Relaxed structures from a DFT study of Ti(HN(CH3)2)(N(CH3)2)N adsorbed on N/Ti-terminated TiN(100)

They can include metastable forms and reference structures, such as a clean host or a free molecule. Learned potentials proposed many of the starting structures, and made any amorphous part.

A slab (C4H13N51Ti49), relaxed in rev-vdW-DF2 with the first 48 atoms held:
117
Lattice="10.7848 0 0 -4.148 9.9552 0 0 0 25" pbc="T T F"
N 0.01 0 6
Ti 2.084 0.415 6
N 4.158 0.83 6
Ti 6.232 1.244 6
N 8.306 1.659 6
Ti -0.405 2.074 6
N 1.669 2.489 6
Ti 3.743 2.904 6
N 5.817 3.318 6
Ti 7.891 3.733 6
N -0.82 4.148 6
Ti 1.254 4.563 6
N 3.328 4.978 6
Ti 5.402 5.392 6
N 7.476 5.807 6
Ti -1.234 6.222 6
N 0.84 6.637 6
Ti 2.914 7.052 6
N 4.988 7.466 6
Ti 7.062 7.881 6
N -1.649 8.296 6
Ti 0.425 8.711 6
N 2.499 9.126 6
Ti 4.573 9.54 6
Ti 0.01 0 8.115
N 2.084 0.415 8.115
Ti 4.158 0.83 8.115
N 6.232 1.244 8.115
Ti 8.306 1.659 8.115
N -0.405 2.074 8.115
Ti 1.669 2.489 8.115
N 3.743 2.904 8.115
Ti 5.817 3.318 8.115
N 7.891 3.733 8.115
Ti -0.82 4.148 8.115
N 1.254 4.563 8.115
Ti 3.328 4.978 8.115
N 5.402 5.392 8.115
Ti 7.476 5.807 8.115
N -1.234 6.222 8.115
Ti 0.84 6.637 8.115
N 2.914 7.052 8.115
Ti 4.988 7.466 8.115
N 7.062 7.881 8.115
Ti -1.649 8.296 8.115
N 0.425 8.711 8.115
Ti 2.499 9.126 8.115
N 4.573 9.54 8.115
N 0.008 0.001 10.234
Ti 2.082 0.409 10.214
N 8.305 1.662 10.245
Ti -0.438 2.061 10.23
N 1.667 2.489 10.242
Ti 3.78 2.91 10.213
Ti 7.863 3.7 10.23
N -0.825 4.147 10.24
Ti 1.261 4.567 10.21
N 3.33 4.975 10.238
Ti 5.404 5.351 10.216
N 7.476 5.804 10.242
Ti -1.231 6.226 10.215
N 0.839 6.635 10.234
Ti 2.909 7.048 10.213
N 4.989 7.463 10.24
Ti 7.064 7.891 10.21
N -1.652 8.295 10.238
Ti 0.422 8.71 10.224
N 2.498 9.132 10.249
Ti 4.565 9.573 10.227
N 4.162 0.833 10.253
Ti 6.247 1.276 10.33
N 5.816 3.318 10.278
Ti 4.084 0.813 12.249
Ti 1.651 2.497 12.223
Ti -0.807 4.169 12.224
Ti 3.31 4.982 12.229
Ti 7.484 5.818 12.227
Ti 0.828 6.626 12.227
Ti 5 7.463 12.219
Ti -1.654 8.281 12.233
Ti 2.502 9.042 12.241
Ti -4.123 9.94 12.227
N 3.706 2.905 12.332
N 7.908 3.761 12.336
N 2.083 0.412 12.397
Ti 8.383 1.664 12.352
N -0.383 2.077 12.378
N 1.251 4.561 12.383
N 5.396 5.421 12.367
N -1.238 6.22 12.39
N 2.912 7.046 12.395
N 7.06 7.879 12.386
N 0.419 8.697 12.399
N 4.579 9.52 12.362
N 6.239 1.232 12.466
Ti 5.786 3.397 12.54
Ti 6.339 1.458 14.436
N 5.801 3.099 14.45
N 8.365 1.661 14.659
H 8.406 3.76 14.83
H 4.418 9.517 14.921
H 10.101 0.459 14.999
H -0.769 2.959 15.008
H 0.674 8.518 15.087
C 8.93 2.884 15.233
C 9.02 0.504 15.266
H 4.132 0.748 15.647
N 5.066 0.461 15.973
C 0.948 8.942 16.064
H 8.825 2.897 16.337
H 1.967 8.614 16.316
H 8.975 0.548 16.375
H 0.256 8.569 16.84
H 5.213 2.199 17.159
C 5.322 1.114 17.277
H 6.353 0.893 17.593
H 4.635 0.745 18.058

A slab (C4H13N51Ti49), relaxed in rev-vdW-DF2 with the first 48 atoms held:
117
Lattice="10.7848 0 0 -4.148 9.9552 0 0 0 25" pbc="T T F"
N 0.01 0 6
Ti 2.084 0.415 6
N 4.158 0.83 6
Ti 6.232 1.244 6
N 8.306 1.659 6
Ti -0.405 2.074 6
N 1.669 2.489 6
Ti 3.743 2.904 6
N 5.817 3.318 6
Ti 7.891 3.733 6
N -0.82 4.148 6
Ti 1.254 4.563 6
N 3.328 4.978 6
Ti 5.402 5.392 6
N 7.476 5.807 6
Ti -1.234 6.222 6
N 0.84 6.637 6
Ti 2.914 7.052 6
N 4.988 7.466 6
Ti 7.062 7.881 6
N -1.649 8.296 6
Ti 0.425 8.711 6
N 2.499 9.126 6
Ti 4.573 9.54 6
Ti 0.01 0 8.115
N 2.084 0.415 8.115
Ti 4.158 0.83 8.115
N 6.232 1.244 8.115
Ti 8.306 1.659 8.115
N -0.405 2.074 8.115
Ti 1.669 2.489 8.115
N 3.743 2.904 8.115
Ti 5.817 3.318 8.115
N 7.891 3.733 8.115
Ti -0.82 4.148 8.115
N 1.254 4.563 8.115
Ti 3.328 4.978 8.115
N 5.402 5.392 8.115
Ti 7.476 5.807 8.115
N -1.234 6.222 8.115
Ti 0.84 6.637 8.115
N 2.914 7.052 8.115
Ti 4.988 7.466 8.115
N 7.062 7.881 8.115
Ti -1.649 8.296 8.115
N 0.425 8.711 8.115
Ti 2.499 9.126 8.115
N 4.573 9.54 8.115
N 4.151 0.83 10.243
Ti 6.23 1.242 10.212
N 8.313 1.658 10.242
Ti -0.375 2.046 10.234
N 1.667 2.492 10.245
Ti 3.724 2.897 10.225
N 5.817 3.317 10.234
Ti 7.898 3.724 10.21
N -0.818 4.14 10.24
Ti 1.258 4.539 10.233
N 3.329 4.98 10.236
Ti 5.403 5.388 10.21
N 7.476 5.808 10.235
Ti -1.232 6.225 10.214
N 0.841 6.634 10.239
Ti 2.909 7.055 10.213
N 4.986 7.465 10.239
Ti 7.058 7.912 10.21
N -1.653 8.302 10.239
Ti 0.412 8.718 10.225
N 2.505 9.125 10.243
Ti 4.606 9.549 10.219
Ti 2.057 0.43 10.325
N -4.139 9.954 10.276
Ti 4.242 0.851 12.233
Ti 8.296 1.666 12.23
Ti 5.83 3.332 12.222
Ti -0.841 4.165 12.227
Ti 3.347 4.992 12.227
Ti 7.462 5.786 12.217
Ti 0.855 6.63 12.229
Ti 4.985 7.45 12.229
Ti -1.647 8.219 12.224
Ti 2.508 9.113 12.231
N -0.426 2.089 12.341
Ti 1.658 2.576 12.348
N 7.059 7.843 12.328
N 6.24 1.246 12.394
N 3.763 2.915 12.359
N 7.893 3.731 12.384
N 1.252 4.591 12.382
N 5.405 5.391 12.385
N -1.24 6.219 12.394
N 2.917 7.052 12.385
N 0.427 8.709 12.432
N 4.549 9.53 12.376
N 2.103 0.426 12.46
Ti 6.578 9.922 12.56
Ti 1.911 0.544 14.419
N -3.866 9.915 14.457
H -0.198 8.8 14.643
N 1.671 2.564 14.668
H -0.43 2.534 14.851
H 3.759 2.886 14.894
H 0.315 4.175 14.985
H 2.774 4.37 14.967
C 0.429 3.097 15.235
C 2.8 3.291 15.248
H -1.969 7.318 15.176
N -0.822 9.076 15.425
H 4.686 0.657 15.94
C -1.448 7.856 15.981
H 0.428 3.02 16.341
H 2.776 3.258 16.358
H -0.692 7.189 16.433
C -0.004 9.789 16.428
H -2.189 8.14 16.739
H 0.731 9.117 16.903
H 3.492 0.247 17.212

A slab (C4H13N51Ti49), relaxed in rev-vdW-DF2 with the first 48 atoms held:
117
Lattice="10.7848 0 0 -4.148 9.9552 0 0 0 25" pbc="T T F"
N 0.01 0 6
Ti 2.084 0.415 6
N 4.158 0.83 6
Ti 6.232 1.244 6
N 8.306 1.659 6
Ti -0.405 2.074 6
N 1.669 2.489 6
Ti 3.743 2.904 6
N 5.817 3.318 6
Ti 7.891 3.733 6
N -0.82 4.148 6
Ti 1.254 4.563 6
N 3.328 4.978 6
Ti 5.402 5.392 6
N 7.476 5.807 6
Ti -1.234 6.222 6
N 0.84 6.637 6
Ti 2.914 7.052 6
N 4.988 7.466 6
Ti 7.062 7.881 6
N -1.649 8.296 6
Ti 0.425 8.711 6
N 2.499 9.126 6
Ti 4.573 9.54 6
Ti 0.01 0 8.115
N 2.084 0.415 8.115
Ti 4.158 0.83 8.115
N 6.232 1.244 8.115
Ti 8.306 1.659 8.115
N -0.405 2.074 8.115
Ti 1.669 2.489 8.115
N 3.743 2.904 8.115
Ti 5.817 3.318 8.115
N 7.891 3.733 8.115
Ti -0.82 4.148 8.115
N 1.254 4.563 8.115
Ti 3.328 4.978 8.115
N 5.402 5.392 8.115
Ti 7.476 5.807 8.115
N -1.234 6.222 8.115
Ti 0.84 6.637 8.115
N 2.914 7.052 8.115
Ti 4.988 7.466 8.115
N 7.062 7.881 8.115
Ti -1.649 8.296 8.115
N 0.425 8.711 8.115
Ti 2.499 9.126 8.115
N 4.573 9.54 8.115
Ti 2.081 0.445 10.21
N 4.155 0.836 10.239
Ti 6.219 1.252 10.225
N 8.312 1.659 10.243
Ti -0.371 2.082 10.219
N 5.811 3.319 10.244
Ti 7.889 3.731 10.212
N -0.813 4.147 10.242
Ti 1.284 4.535 10.234
N 3.326 4.981 10.245
Ti 5.383 5.386 10.225
N 7.476 5.806 10.234
Ti -1.228 6.213 10.21
N 0.841 6.629 10.24
Ti 2.917 7.028 10.233
N 4.988 7.469 10.236
Ti 7.062 7.877 10.21
N -1.65 8.296 10.235
Ti 0.427 8.714 10.214
N 2.5 9.123 10.239
Ti 4.568 9.543 10.213
N -4.14 9.954 10.239
N 1.669 2.487 10.276
Ti 3.716 2.919 10.325
Ti 4.161 0.753 12.224
Ti 8.315 1.646 12.23
Ti 5.901 3.339 12.234
Ti -0.829 4.155 12.23
Ti 7.489 5.82 12.222
Ti 0.818 6.654 12.227
Ti 5.006 7.481 12.227
Ti -1.663 8.275 12.217
Ti 2.514 9.12 12.229
Ti -4.14 9.939 12.229
N 2.081 0.377 12.329
N 1.233 4.578 12.34
Ti 3.317 5.065 12.347
N 6.235 1.242 12.432
N -0.429 2.064 12.376
N 7.899 3.735 12.394
N 5.422 5.404 12.359
N -1.233 6.22 12.384
N 2.912 7.08 12.382
N 7.064 7.88 12.385
N 0.42 8.708 12.394
N 4.576 9.541 12.385
N 3.761 2.915 12.46
Ti 1.6 2.456 12.559
Ti 3.568 3.034 14.42
N 1.939 2.45 14.456
H 5.61 1.34 14.668
N 3.33 5.053 14.668
H 1.229 5.025 14.851
H 5.419 5.374 14.894
H 1.976 6.666 14.983
H 4.434 6.858 14.967
C 2.089 5.588 15.235
C 4.459 5.779 15.249
H -0.314 9.807 15.164
N 4.973 1.611 15.441
C 4.339 0.388 15.98
H 6.311 3.156 15.988
H 2.087 5.513 16.341
H 4.436 5.746 16.358
H 0.939 9.676 16.444
C 5.768 2.324 16.461
H 3.582 0.669 16.724
H 6.501 1.655 16.944
H 5.1 2.726 17.236

A slab (C4H13N51Ti49), relaxed in rev-vdW-DF2 with the first 48 atoms held:
117
Lattice="10.7848 0 0 -4.148 9.9552 0 0 0 25" pbc="T T F"
N 0.01 0 6
Ti 2.084 0.415 6
N 4.158 0.83 6
Ti 6.232 1.244 6
N 8.306 1.659 6
Ti -0.405 2.074 6
N 1.669 2.489 6
Ti 3.743 2.904 6
N 5.817 3.318 6
Ti 7.891 3.733 6
N -0.82 4.148 6
Ti 1.254 4.563 6
N 3.328 4.978 6
Ti 5.402 5.392 6
N 7.476 5.807 6
Ti -1.234 6.222 6
N 0.84 6.637 6
Ti 2.914 7.052 6
N 4.988 7.466 6
Ti 7.062 7.881 6
N -1.649 8.296 6
Ti 0.425 8.711 6
N 2.499 9.126 6
Ti 4.573 9.54 6
Ti 0.01 0 8.115
N 2.084 0.415 8.115
Ti 4.158 0.83 8.115
N 6.232 1.244 8.115
Ti 8.306 1.659 8.115
N -0.405 2.074 8.115
Ti 1.669 2.489 8.115
N 3.743 2.904 8.115
Ti 5.817 3.318 8.115
N 7.891 3.733 8.115
Ti -0.82 4.148 8.115
N 1.254 4.563 8.115
Ti 3.328 4.978 8.115
N 5.402 5.392 8.115
Ti 7.476 5.807 8.115
N -1.234 6.222 8.115
Ti 0.84 6.637 8.115
N 2.914 7.052 8.115
Ti 4.988 7.466 8.115
N 7.062 7.881 8.115
Ti -1.649 8.296 8.115
N 0.425 8.711 8.115
Ti 2.499 9.126 8.115
N 4.573 9.54 8.115
N 0.014 0 10.236
Ti 2.108 0.42 10.232
N 4.156 0.831 10.245
N 8.298 1.659 10.248
Ti -0.409 2.07 10.215
N 1.676 2.49 10.239
Ti 3.779 2.887 10.234
Ti 7.864 3.721 10.212
N -0.821 4.147 10.237
Ti 1.264 4.561 10.211
N 3.331 4.972 10.241
Ti 5.408 5.357 10.216
N 7.478 5.808 10.239
Ti -1.229 6.222 10.21
N 0.841 6.638 10.236
Ti 2.914 7.056 10.212
N 4.99 7.461 10.237
Ti 7.059 7.883 10.211
N -1.65 8.294 10.236
Ti 0.426 8.732 10.228
N 2.497 9.134 10.25
Ti 4.561 9.55 10.219
Ti 6.208 1.266 10.329
N 5.818 3.319 10.277
Ti 8.377 1.672 12.242
Ti 1.646 2.501 12.225
Ti -0.808 4.167 12.22
Ti 3.317 4.986 12.228
Ti 7.491 5.816 12.228
Ti 0.834 6.625 12.224
Ti 5.004 7.466 12.222
Ti -1.655 8.274 12.226
Ti 2.524 9.049 12.244
Ti -4.129 9.94 12.224
Ti 4.076 0.803 12.346
N 3.716 2.919 12.336
N 7.924 3.75 12.336
N 2.058 0.405 12.38
N -0.404 2.076 12.396
N 1.257 4.562 12.384
N 5.402 5.421 12.37
N -1.231 6.22 12.386
N 2.917 7.046 12.395
N 7.063 7.878 12.385
N 0.422 8.69 12.364
N 4.583 9.532 12.401
N 6.225 1.231 12.465
Ti 5.817 3.401 12.545
Ti 6.035 1.391 14.435
N 5.908 3.115 14.454
N 4.09 0.807 14.665
H 3.258 2.735 14.834
H 9.29 1.515 14.949
H 0.53 8.735 14.912
H 2.066 1.384 14.983
H -1.229 9 14.98
C 3.097 1.724 15.228
H 4.28 9.135 15.17
C -0.243 9.439 15.259
H 8.423 2.824 15.801
C 8.75 1.78 15.872
N 7.558 0.905 16.003
C 3.799 9.436 16.112
H 3.17 1.768 16.334
H 2.906 8.814 16.263
H -0.226 9.486 16.368
H 9.439 1.646 16.726
H 7.083 1.177 16.873
H 4.501 9.27 16.948

A slab (C4H13N51Ti49), relaxed in rev-vdW-DF2 with the first 48 atoms held:
117
Lattice="10.7848 0 0 -4.148 9.9552 0 0 0 25" pbc="T T F"
N 0.01 0 6
Ti 2.084 0.415 6
N 4.158 0.83 6
Ti 6.232 1.244 6
N 8.306 1.659 6
Ti -0.405 2.074 6
N 1.669 2.489 6
Ti 3.743 2.904 6
N 5.817 3.318 6
Ti 7.891 3.733 6
N -0.82 4.148 6
Ti 1.254 4.563 6
N 3.328 4.978 6
Ti 5.402 5.392 6
N 7.476 5.807 6
Ti -1.234 6.222 6
N 0.84 6.637 6
Ti 2.914 7.052 6
N 4.988 7.466 6
Ti 7.062 7.881 6
N -1.649 8.296 6
Ti 0.425 8.711 6
N 2.499 9.126 6
Ti 4.573 9.54 6
Ti 0.01 0 8.115
N 2.084 0.415 8.115
Ti 4.158 0.83 8.115
N 6.232 1.244 8.115
Ti 8.306 1.659 8.115
N -0.405 2.074 8.115
Ti 1.669 2.489 8.115
N 3.743 2.904 8.115
Ti 5.817 3.318 8.115
N 7.891 3.733 8.115
Ti -0.82 4.148 8.115
N 1.254 4.563 8.115
Ti 3.328 4.978 8.115
N 5.402 5.392 8.115
Ti 7.476 5.807 8.115
N -1.234 6.222 8.115
Ti 0.84 6.637 8.115
N 2.914 7.052 8.115
Ti 4.988 7.466 8.115
N 7.062 7.881 8.115
Ti -1.649 8.296 8.115
N 0.425 8.711 8.115
Ti 2.499 9.126 8.115
N 4.573 9.54 8.115
Ti 2.088 0.392 10.233
N 4.158 0.832 10.236
Ti 6.233 1.24 10.21
N 8.306 1.659 10.235
Ti -0.402 2.077 10.214
N 1.67 2.486 10.239
Ti 3.738 2.906 10.213
N 5.816 3.317 10.239
Ti 7.888 3.764 10.209
N -0.823 4.154 10.238
Ti 1.241 4.57 10.225
N 3.335 4.977 10.243
Ti 5.436 5.401 10.219
N 0.833 6.637 10.243
Ti 2.912 7.05 10.212
N 4.995 7.465 10.242
Ti 7.091 7.853 10.234
N -1.651 8.299 10.245
Ti 0.406 8.705 10.225
N 2.499 9.125 10.234
Ti 4.58 9.531 10.21
N -4.136 9.947 10.24
N 7.476 5.806 10.276
Ti -1.261 6.237 10.324
Ti 10.773 0.017 12.227
Ti 4.177 0.844 12.227
Ti 8.292 1.638 12.217
Ti 1.684 2.482 12.229
Ti 5.815 3.302 12.229
Ti -0.817 4.071 12.223
Ti 3.338 4.965 12.23
Ti 0.924 6.659 12.233
Ti 4.978 7.473 12.23
Ti 2.512 9.139 12.222
N 7.889 3.696 12.328
N 7.04 7.896 12.341
Ti -1.66 8.383 12.347
N 2.082 0.443 12.382
N 6.235 1.243 12.385
N -0.41 2.071 12.394
N 3.746 2.904 12.385
N 1.257 4.561 12.432
N 5.379 5.382 12.376
N 2.922 7.054 12.394
N 0.445 8.723 12.359
N 4.575 9.538 12.384
N -1.215 6.233 12.459
Ti 7.408 5.774 12.56
Ti -1.405 6.352 14.419
N 7.751 5.765 14.457
H 0.634 4.652 14.627
N -1.647 8.371 14.668
H 7.038 8.341 14.851
H 0.442 8.692 14.895
H 1.146 0.027 14.985
H 3.606 0.221 14.966
H -1.134 3.175 15.184
C -2.888 8.904 15.235
C -0.518 9.098 15.249
N 0.02 4.931 15.416
H 1.39 6.464 15.909
C -0.603 3.713 15.981
H -2.89 8.827 16.341
H 0.157 3.046 16.426
C 0.853 5.643 16.406
H -0.542 9.066 16.358
H -1.335 4.001 16.747
H 1.593 4.97 16.872
H 0.214 6.059 17.199
